Relaxed structures from a DFT study of AlHF adsorbed on Al/Co-terminated CoAl(110)

They can include metastable forms and reference structures, such as a clean host or a free molecule. Learned potentials proposed many of the starting structures, and made any amorphous part.

A slab (Al33Co32FH), relaxed in rev-vdW-DF2 with the first 32 atoms held:
67
Lattice="9.8332 0 0 -3.2777 9.2708 0 0 0 22.5" pbc="T T F"
Al 0 0 6
Co 2.458 0 6
Al 4.917 0 6
Co 7.375 0 6
Co -0.819 2.318 6
Al 1.639 2.318 6
Co 4.097 2.318 6
Al 6.555 2.318 6
Al -1.639 4.635 6
Co 0.819 4.635 6
Al 3.278 4.635 6
Co 5.736 4.635 6
Co -2.458 6.953 6
Al 0 6.953 6
Co 2.458 6.953 6
Al 4.917 6.953 6
Co 0.819 1.159 8.007
Al 3.278 1.159 8.007
Co 5.736 1.159 8.007
Al 8.194 1.159 8.007
Al 0 3.477 8.007
Co 2.458 3.477 8.007
Al 4.917 3.477 8.007
Co 7.375 3.477 8.007
Co -0.819 5.794 8.007
Al 1.639 5.794 8.007
Co 4.097 5.794 8.007
Al 6.555 5.794 8.007
Al -1.639 8.112 8.007
Co 0.819 8.112 8.007
Al 3.278 8.112 8.007
Co 5.736 8.112 8.007
Al 0.002 0.003 10.027
Co 2.452 0 10
Al 4.908 0.006 10.012
Co 7.382 -0.001 9.996
Co -0.817 2.312 10
Al 1.637 2.315 10.024
Co 4.093 2.325 9.996
Al 6.556 2.317 10.007
Al -1.63 4.629 10.012
Co 0.828 4.634 9.996
Al 3.274 4.63 10.029
Co 5.717 4.646 10.01
Co 2.474 6.939 10.01
Co -2.461 6.96 9.996
Al -0.001 6.954 10.007
Al 4.918 6.955 10.03
Co 5.73 1.188 11.93
Co 7.38 3.447 11.929
Co 2.452 3.467 11.948
Co -0.79 5.798 11.93
Co 0.79 8.107 11.929
Co 0.817 1.156 11.957
Al 6.626 5.76 12.05
Co 5.719 8.088 11.992
Al 3.28 1.151 12.142
Al -0.008 3.476 12.142
Al 4.934 3.474 12.128
Al 1.631 5.81 12.128
Co 4.085 5.778 12.082
Al 3.221 8.167 12.051
Al 8.192 1.135 12.168
Al -1.661 8.102 12.168
H 3.826 5.407 13.546
Al 4.964 7.026 13.892
F 4.947 7.007 15.55

A slab (Al33Co32FH), relaxed in rev-vdW-DF2 with the first 32 atoms held:
67
Lattice="9.8332 0 0 -3.2777 9.2708 0 0 0 22.5" pbc="T T F"
Al 0 0 6
Co 2.458 0 6
Al 4.917 0 6
Co 7.375 0 6
Co -0.819 2.318 6
Al 1.639 2.318 6
Co 4.097 2.318 6
Al 6.555 2.318 6
Al -1.639 4.635 6
Co 0.819 4.635 6
Al 3.278 4.635 6
Co 5.736 4.635 6
Co -2.458 6.953 6
Al 0 6.953 6
Co 2.458 6.953 6
Al 4.917 6.953 6
Co 0.819 1.159 8.007
Al 3.278 1.159 8.007
Co 5.736 1.159 8.007
Al 8.194 1.159 8.007
Al 0 3.477 8.007
Co 2.458 3.477 8.007
Al 4.917 3.477 8.007
Co 7.375 3.477 8.007
Co -0.819 5.794 8.007
Al 1.639 5.794 8.007
Co 4.097 5.794 8.007
Al 6.555 5.794 8.007
Al -1.639 8.112 8.007
Co 0.819 8.112 8.007
Al 3.278 8.112 8.007
Co 5.736 8.112 8.007
Al -0.003 0.006 10.025
Al 4.923 0.008 10.037
Co 7.372 0.004 9.998
Co -0.815 2.315 10.005
Al 1.633 2.318 10.025
Co 4.102 2.33 9.983
Al 6.559 2.321 10.018
Co 0.814 4.636 9.998
Al 3.276 4.64 10.009
Co 5.736 4.635 9.987
Al 8.193 4.631 10.019
Al -0.005 6.945 10.038
Co 7.365 6.944 9.982
Co 2.44 6.966 10.009
Al 4.911 6.953 10.009
Co -0.794 9.253 10.016
Co 2.449 3.514 11.941
Co 7.372 3.479 11.946
Co 4.083 5.804 11.924
Co 5.696 8.108 11.94
Co 0.819 1.159 11.975
Al 3.274 1.25 12.025
Co 5.751 1.192 11.951
Co -0.844 5.771 11.954
Al -1.728 8.084 12.018
Al 4.917 3.505 12.14
Al 1.636 5.79 12.105
Al 6.528 5.784 12.139
Co 0.806 8.127 12.097
Al 3.281 8.116 12.105
Al 8.199 1.165 12.156
Al -0.004 3.47 12.157
H 1.431 7.711 13.431
Al -0.143 8.767 14.036
F -0.179 8.794 15.688
